Relaxed structures: Ta3WS7Se

In Ta3WS7Se, one S atom in 21 (site 6 of 7) was replaced by N or I. All runs used one cell of 36 atoms, in which the atoms and the lattice relaxed.

Ta3WS7Se (Cm), relaxed in r2SCAN+rVV10 (our DFT code):
{"group": "Cm", "cell": {"a": 5.722, "b": 3.304, "c": 24.771, "beta": 94.44}, "sites": [["S", "2a", 0.0598, 0, 0.1798], ["S", "2a", 0.1022, 0, 0.3061], ["S", "2a", 0.1034, 0.5, 0.8097], ["S", "2a", 0.3093, 0.5, 0.4285], ["S", "2a", 0.3104, 0, 0.9312], ["S", "2a", 0.3516, 0.5, 0.5548], ["S", "2a", 0.3527, 0, 0.0575], ["Se", "2a", 0.0603, 0.5, 0.6812], ["Ta", "2a", 0.2476, 0.5, 0.2429], ["Ta", "2a", 0.497, 0, 0.4915], ["Ta", "2a", 0.4982, 0.5, 0.9944], ["W", "2a", 0.2497, 0, 0.749]]}

Ta3WS7Se (Cm), relaxed in BEEF-vdW (VASP):
{"group": "Cm", "cell": {"a": 5.759, "b": 3.325, "c": 26.391, "beta": 94.19}, "sites": [["S", "2a", 0.1485, 0.5, 0.9462], ["S", "2a", 0.1493, 0, 0.448], ["S", "2a", 0.1885, 0.5, 0.0656], ["S", "2a", 0.1893, 0, 0.5674], ["S", "2a", 0.3981, 0, 0.1944], ["S", "2a", 0.3989, 0.5, 0.6969], ["S", "2a", 0.4389, 0.5, 0.8164], ["Se", "2a", 0.4389, 0, 0.3163], ["Ta", "2a", 0.0018, 0, 0.0059], ["Ta", "2a", 0.0027, 0.5, 0.5078], ["Ta", "2a", 0.2522, 0, 0.7567], ["W", "2a", 0.2506, 0.5, 0.2518]]}

N substituting for S (site 6 of 7) in Ta3WS7Se (Cm), 1 in 21, relaxed in r2SCAN+rVV10 (our DFT code):
36
Lattice="-4.9472 -2.8562 -0.011 4.9422 -2.8476 0.0055 1.6905 0.976 24.7715" pbc="T T T"
S -0.033 -3.816 1.406
S -1.675 -0.967 1.408
S 1.621 -0.968 1.411
S -0.023 -0.013 4.337
S -1.639 -2.925 4.564
S 1.589 -2.805 4.57
Ta 3.356 -2.033 6.135
Ta -3.303 -1.907 6.077
Ta -0.087 -1.781 6.129
N 0.137 0.079 6.981
S -1.619 -2.899 7.644
S 1.622 -2.8 7.649
S -3.253 -1.878 10.624
S 0.047 -1.868 10.63
S 3.348 -1.873 10.635
Ta 0.043 -3.772 12.186
Ta -1.606 -0.927 12.186
Ta 1.697 -0.924 12.192
S -3.255 -1.879 13.748
S 0.043 -1.875 13.753
S 3.34 -1.873 13.758
Se 0.034 -3.781 16.871
Se -1.612 -0.931 16.871
Se 1.684 -0.928 16.877
W -1.617 -2.834 18.548
W 1.679 -2.831 18.553
W 0.034 0.019 18.553
S 0.028 -3.784 20.05
S -1.617 -0.934 20.05
S 1.679 -0.931 20.055
S -1.632 -2.845 23.048
S 1.663 -2.838 23.054
S 0.023 0.013 23.053
Ta 0.009 -1.888 24.615
Ta 3.311 -1.896 24.621
Ta 1.671 0.965 24.622

N substituting for S (site 6 of 7) in Ta3WS7Se (Cm), 1 in 21, relaxed in rVV10 (our DFT code):
36
Lattice="-5.0051 -2.8897 -0.0134 5.0011 -2.8827 0.0067 1.7194 0.9927 24.731" pbc="T T T"
S -0.018 -3.855 1.444
S -1.684 -0.972 1.445
S 1.654 -0.97 1.451
S -0.037 -0.021 4.315
S -1.68 -2.923 4.519
S 1.629 -2.876 4.526
Ta -3.407 -1.967 6.137
Ta 3.369 -1.987 6.082
Ta -0.04 -1.861 6.076
N 0.069 0.04 6.989
S -1.623 -2.896 7.658
S 1.682 -2.84 7.664
S -3.29 -1.899 10.564
S 0.051 -1.889 10.571
S 3.39 -1.894 10.578
Ta 0.046 -3.818 12.15
Ta -1.622 -0.936 12.149
Ta 1.717 -0.934 12.156
S -3.291 -1.9 13.733
S 0.044 -1.897 13.74
S 3.38 -1.896 13.747
Se 0.042 -3.823 16.811
Se -1.624 -0.937 16.811
Se 1.711 -0.935 16.817
W -1.629 -2.864 18.523
W 1.706 -2.862 18.53
W 0.041 0.023 18.53
S 0.035 -3.826 20.046
S -1.63 -0.941 20.046
S 1.705 -0.939 20.053
S -1.627 -2.863 22.999
S 1.708 -2.86 23.006
S 0.043 0.025 23.006
Ta 0.037 -1.901 24.59
Ta 3.373 -1.9 24.597
Ta 1.708 0.986 24.596

N substituting for S (site 6 of 7) in Ta3WS7Se (Cm), 1 in 21, relaxed in BEEF-vdW (VASP):
36
Lattice="-4.9761 -2.8729 -0.0124 4.9713 -2.8646 0.0062 1.7032 0.9833 26.3864" pbc="T T T"
S -0.034 -3.841 1.421
S -1.69 -0.976 1.422
S 1.628 -0.973 1.428
S -0.034 -0.02 4.74
S -1.664 -2.915 4.949
S 1.615 -2.848 4.956
Ta 3.354 -1.989 6.508
Ta -3.375 -1.948 6.536
Ta -0.051 -1.839 6.502
N 0.09 0.052 7.407
S -1.613 -2.886 8.065
S 1.666 -2.819 8.072
S -3.262 -1.883 11.397
S 0.056 -1.876 11.404
S 3.375 -1.878 11.41
Ta 0.051 -3.792 12.975
Ta -1.606 -0.927 12.975
Ta 1.713 -0.924 12.981
S -3.266 -1.886 14.548
S 0.051 -1.882 14.554
S 3.367 -1.88 14.56
Se 0.038 -3.801 18.036
Se -1.617 -0.934 18.036
Se 1.698 -0.931 18.042
W -1.623 -2.848 19.737
W 1.693 -2.846 19.743
W 0.038 0.022 19.743
S 0.032 -3.805 21.254
S -1.623 -0.937 21.254
S 1.693 -0.934 21.26
S -1.641 -2.859 24.65
S 1.675 -2.856 24.656
S 0.021 0.012 24.656
Ta 0.014 -1.903 26.23
Ta 3.331 -1.901 26.236
Ta 1.675 0.967 26.238

I substituting for S (site 6 of 7) in Ta3WS7Se (Cm), 1 in 21, relaxed in r2SCAN+rVV10 (our DFT code):
36
Lattice="-4.97 -2.8695 -0.0008 4.9701 -2.8696 0.0004 1.6594 0.9581 25.0424" pbc="T T T"
S -0.001 -3.828 1.359
S -1.656 -0.956 1.359
S 1.655 -0.956 1.36
S -1.656 -2.869 4.32
S 1.658 -2.869 4.32
S 0.001 0.001 4.443
Ta 0.001 -1.965 5.884
Ta -3.267 -1.886 5.884
Ta 3.268 -1.886 5.885
S -1.656 -2.869 7.449
S 1.657 -2.869 7.449
I 0.001 0 7.924
S -3.298 -1.904 10.901
S 0.002 -1.928 10.901
S 3.301 -1.904 10.902
Ta 0.002 -3.843 12.456
Ta -1.639 -0.947 12.456
Ta 1.643 -0.947 12.456
S -3.304 -1.908 14.011
S 0.002 -1.921 14.011
S 3.307 -1.908 14.012
Se 0.002 -3.825 17.126
Se -1.654 -0.955 17.126
Se 1.659 -0.955 17.127
W -1.655 -2.868 18.798
W 1.659 -2.868 18.798
W 0.002 0.001 18.799
S 0.002 -3.825 20.293
S -1.655 -0.956 20.293
S 1.659 -0.956 20.294
S -1.654 -2.868 23.291
S 1.659 -2.868 23.291
S 0.002 0.001 23.291
Ta -3.311 -1.912 24.843
Ta 0.002 -1.912 24.845
Ta 3.316 -1.912 24.845

I substituting for S (site 6 of 7) in Ta3WS7Se (Cm), 1 in 21, relaxed in rVV10 (our DFT code):
36
Lattice="-5.0326 -2.9056 -0.0016 5.0327 -2.9057 0.0008 1.6834 0.9719 25.0478" pbc="T T T"
S -0.001 -3.877 1.38
S -1.677 -0.968 1.38
S 1.675 -0.968 1.381
S -1.676 -2.905 4.297
S 1.679 -2.905 4.298
S 0.002 0.001 4.425
Ta 0.001 -1.992 5.884
Ta -3.305 -1.908 5.884
Ta 3.309 -1.909 5.885
S -1.676 -2.905 7.473
S 1.679 -2.905 7.474
I 0.001 0.001 7.96
S -3.341 -1.929 10.881
S 0.003 -1.948 10.882
S 3.347 -1.929 10.883
Ta 0.003 -3.881 12.458
Ta -1.667 -0.963 12.458
Ta 1.673 -0.963 12.459
S -3.349 -1.933 14.035
S 0.003 -1.94 14.036
S 3.354 -1.933 14.037
Se 0.005 -3.871 17.099
Se -1.672 -0.966 17.099
Se 1.683 -0.966 17.1
W -1.673 -2.903 18.806
W 1.682 -2.903 18.807
W 0.005 0.003 18.807
S 0.004 -3.872 20.321
S -1.673 -0.966 20.321
S 1.682 -0.966 20.321
S -1.672 -2.903 23.273
S 1.683 -2.902 23.274
S 0.005 0.003 23.274
Ta -3.35 -1.934 24.847
Ta 0.005 -1.934 24.849
Ta 3.36 -1.934 24.85

I substituting for S (site 6 of 7) in Ta3WS7Se (Cm), 1 in 21, relaxed in BEEF-vdW (VASP):
36
Lattice="-5.0024 -2.8882 -0.001 5.0024 -2.8882 0.0005 1.6709 0.9647 26.6023" pbc="T T T"
S -0.001 -3.852 1.369
S -1.668 -0.963 1.369
S 1.666 -0.963 1.37
S -1.666 -2.887 4.714
S 1.669 -2.887 4.714
S 0.002 0.001 4.842
Ta 0.002 -1.978 6.294
Ta -3.287 -1.898 6.293
Ta 3.29 -1.898 6.294
S -1.666 -2.887 7.865
S 1.669 -2.887 7.866
I 0.001 0.001 8.369
S -3.33 -1.922 11.641
S 0.001 -1.93 11.642
S 3.332 -1.922 11.642
Ta 0.001 -3.853 13.21
Ta -1.665 -0.961 13.21
Ta 1.666 -0.961 13.21
S -3.333 -1.924 14.777
S 0.001 -1.927 14.778
S 3.334 -1.924 14.778
Se 0.004 -3.849 18.246
Se -1.664 -0.961 18.246
Se 1.671 -0.961 18.247
W -1.664 -2.886 19.942
W 1.671 -2.886 19.942
W 0.003 0.002 19.942
S 0.003 -3.849 21.449
S -1.664 -0.961 21.449
S 1.671 -0.961 21.45
S -1.664 -2.887 24.834
S 1.67 -2.886 24.835
S 0.002 0.001 24.835
Ta -3.332 -1.924 26.401
Ta 0.003 -1.924 26.403
Ta 3.338 -1.924 26.403
